Relaxed structures: F-43m BN(100) on I41/a CaMoO4(001)

4 cells of BN(100) on 1 of CaMoO4(001), with [011] along [100]; the film is strained by +2.0% and +2.0% in the plane and −1.0% along its normal. The learned potential PET-MAD placed the film on the substrate, for up to three pairs of terminations. DFT then relaxed up to 6 Å on each side of the interface, with the rest of the substrate held and the rest of the film rigid, and the same atoms of each slab alone.

The strained slab of F-43m BN(100) alone (32 B and 32 N atoms), relaxed in r2SCAN+rVV10:
64
Lattice="5.2092 0 0 0 5.2092 0 0 0 26.88" pbc="T T F"
B 4.565 2.431 6.791
B 1.96 5.036 6.791
N 0.631 2.431 7.169
N 3.29 2.431 7.168
N 0.685 5.035 7.169
N 3.235 5.035 7.169
B 0.659 1.129 8.064
B 3.264 1.129 8.064
B 0.658 3.733 8.064
B 3.263 3.733 8.064
N 1.961 1.146 8.972
N 4.566 1.111 8.972
N 1.96 3.716 8.972
N 4.565 3.751 8.972
B 1.961 2.431 9.866
B 4.565 2.431 9.864
B 1.961 5.036 9.864
B 4.565 5.035 9.866
N 0.658 2.431 10.759
N 3.263 2.431 10.759
N 0.658 5.035 10.759
N 3.263 5.035 10.759
B 0.658 1.129 11.653
B 3.263 1.129 11.653
B 0.658 3.733 11.653
B 3.263 3.733 11.653
N 1.961 1.129 12.546
N 4.565 1.129 12.546
N 1.961 3.733 12.546
N 4.565 3.733 12.546
B 1.961 2.431 13.44
B 4.565 2.431 13.44
B 1.961 5.035 13.44
B 4.565 5.035 13.44
N 0.658 2.431 14.334
N 3.263 2.431 14.334
N 0.658 5.035 14.334
N 3.263 5.035 14.334
B 0.658 1.129 15.228
B 3.263 1.129 15.228
B 0.658 3.733 15.228
B 3.263 3.733 15.228
N 1.961 1.129 16.122
N 4.565 1.129 16.122
N 1.961 3.733 16.122
N 4.565 3.733 16.122
B 1.961 2.431 17.002
B 4.566 2.432 17.001
B 1.961 5.036 17.001
B 4.566 5.036 17.002
N 0.642 2.431 17.901
N 3.279 2.431 17.9
N 0.675 5.036 17.9
N 3.246 5.036 17.901
B 0.658 1.129 18.802
B 3.264 1.13 18.802
B 0.659 3.735 18.802
B 3.263 3.734 18.802
N 4.564 1.105 19.695
N 1.96 1.154 19.697
N 1.959 3.71 19.695
N 4.564 3.759 19.697
B 1.958 2.432 20.061
B 4.563 5.037 20.061

The interface (32 B, 7 Ca, 7 Mo, 32 N and 28 O atoms), relaxed in r2SCAN+rVV10:
106
Lattice="5.2092 0 0 0 5.2092 0 0 0 48" pbc="T T F"
O 4.327 1.164 7.126
O 0.876 4.057 7.124
Mo 5.205 0.004 8.099
Ca 2.602 2.605 8.152
O 1.283 0.893 9.003
O 3.923 4.317 9.002
O 3.955 1.758 9.938
O 1.255 3.451 9.941
Ca 2.603 0 10.876
Mo 0 2.604 10.88
O 0.802 1.357 11.852
O 4.406 3.852 11.852
O 3.404 1.343 12.761
O 1.805 3.866 12.761
Ca 0 0 13.729
Mo 2.605 2.605 13.729
O 1.343 1.805 14.697
O 3.866 3.404 14.697
O 3.866 0.799 15.588
O 1.343 4.41 15.588
Mo 2.605 0 16.556
Ca 0 2.605 16.556
O 1.805 1.262 17.524
O 3.404 3.947 17.524
O 4.41 1.262 18.414
O 0.799 3.947 18.414
Mo 0 0 19.382
Ca 2.605 2.605 19.382
O 1.262 0.799 20.35
O 3.947 4.41 20.35
O 3.894 1.833 21.226
O 1.348 3.37 21.231
Mo 5.203 2.639 22.129
Ca 2.587 0.025 22.243
O 4.605 3.984 23.087
O 0.604 1.395 23.217
O 2.974 1.426 24.135
O 2.347 3.895 24.223
Ca 5.031 0.052 24.972
Mo 2.55 2.602 25.404
N 1.198 3.884 26.544
O 1.258 1.327 26.572
N 3.789 1.395 26.58
O 3.742 3.944 26.573
B 5.058 1.392 27.418
B 5.159 3.876 27.398
B 2.437 3.976 27.445
B 2.531 1.3 27.47
N 2.493 0.028 28.348
N 5.099 0.03 28.288
N 5.104 2.638 28.345
N 2.491 2.635 28.366
B 1.179 0.034 29.217
B 3.807 0.024 29.216
B 1.197 2.634 29.235
B 3.794 2.633 29.23
N 1.187 1.328 30.122
N 3.801 1.326 30.12
N 1.188 3.942 30.121
N 3.801 3.938 30.118
B 2.494 1.33 31.01
B 5.099 1.33 31.01
B 2.494 3.935 31.01
B 5.099 3.935 31.01
N 2.494 0.028 31.903
N 5.099 0.028 31.903
N 2.494 2.632 31.903
N 5.099 2.632 31.903
B 1.192 0.028 32.797
B 3.797 0.028 32.797
B 1.192 2.632 32.797
B 3.797 2.632 32.797
N 1.192 1.33 33.691
N 3.797 1.33 33.691
N 1.192 3.935 33.691
N 3.797 3.935 33.691
B 2.494 1.33 34.585
B 5.099 1.33 34.585
B 2.494 3.935 34.585
B 5.099 3.935 34.585
N 2.494 0.028 35.479
N 5.099 0.028 35.479
N 2.494 2.632 35.479
N 5.099 2.632 35.479
B 1.192 0.028 36.373
B 3.797 0.028 36.373
B 1.192 2.632 36.373
B 3.797 2.632 36.373
N 1.192 1.329 37.273
N 3.797 1.33 37.263
N 1.192 3.934 37.263
N 3.796 3.934 37.273
B 2.519 1.33 38.146
B 5.075 1.331 38.146
B 2.471 3.935 38.146
B 5.124 3.934 38.146
N 2.494 0.026 39.06
N 5.099 0.027 39.061
N 2.494 2.632 39.061
N 5.099 2.631 39.06
B 1.192 0.323 39.873
B 1.193 2.332 39.873
B 3.797 2.928 39.873
B 3.797 4.937 39.873
N 1.193 1.327 40.812
N 3.798 3.932 40.812

The strained slab of F-43m BN(100) alone (32 B and 32 N atoms), relaxed in r2SCAN+rVV10:
64
Lattice="5.2092 0 0 0 5.2092 0 0 0 28" pbc="T T F"
N 3.812 1.336 6.888
N 1.209 3.94 6.886
B 2.808 1.334 7.795
B 4.82 1.335 7.795
B 0.204 3.94 7.793
B 2.215 3.939 7.793
N 2.512 0.032 8.626
N 5.117 0.032 8.624
N 2.512 2.637 8.624
N 5.114 2.639 8.623
B 1.209 0.05 9.533
B 3.815 0.014 9.533
B 1.209 2.616 9.531
B 3.813 2.654 9.531
N 1.209 1.333 10.428
N 3.814 1.335 10.424
N 1.21 3.937 10.423
N 3.813 3.937 10.426
B 2.512 1.334 11.318
B 5.116 1.334 11.318
B 2.512 3.939 11.318
B 5.116 3.939 11.318
N 2.512 0.032 12.212
N 5.116 0.032 12.212
N 2.512 2.637 12.212
N 5.116 2.637 12.212
B 1.209 0.032 13.106
B 3.814 0.032 13.106
B 1.209 2.637 13.106
B 3.814 2.637 13.106
N 1.209 1.334 14
N 3.814 1.334 14
N 1.209 3.939 14
N 3.814 3.939 14
B 2.512 1.334 14.894
B 5.116 1.334 14.894
B 2.512 3.939 14.894
B 5.116 3.939 14.894
N 2.512 0.032 15.788
N 5.116 0.032 15.788
N 2.512 2.637 15.788
N 5.116 2.637 15.788
B 1.209 0.032 16.682
B 3.814 0.032 16.682
B 1.209 2.637 16.682
B 3.814 2.637 16.682
N 1.209 1.333 17.582
N 3.814 1.334 17.571
N 1.209 3.939 17.571
N 3.813 3.938 17.582
B 2.536 1.334 18.454
B 5.093 1.335 18.455
B 2.488 3.939 18.455
B 5.141 3.938 18.454
N 2.511 0.031 19.369
N 5.116 0.032 19.369
N 2.511 2.636 19.369
N 5.116 2.635 19.369
B 1.21 0.328 20.181
B 1.21 2.336 20.182
B 3.814 2.932 20.181
B 3.814 4.941 20.182
N 1.21 1.332 21.12
N 3.815 3.936 21.12
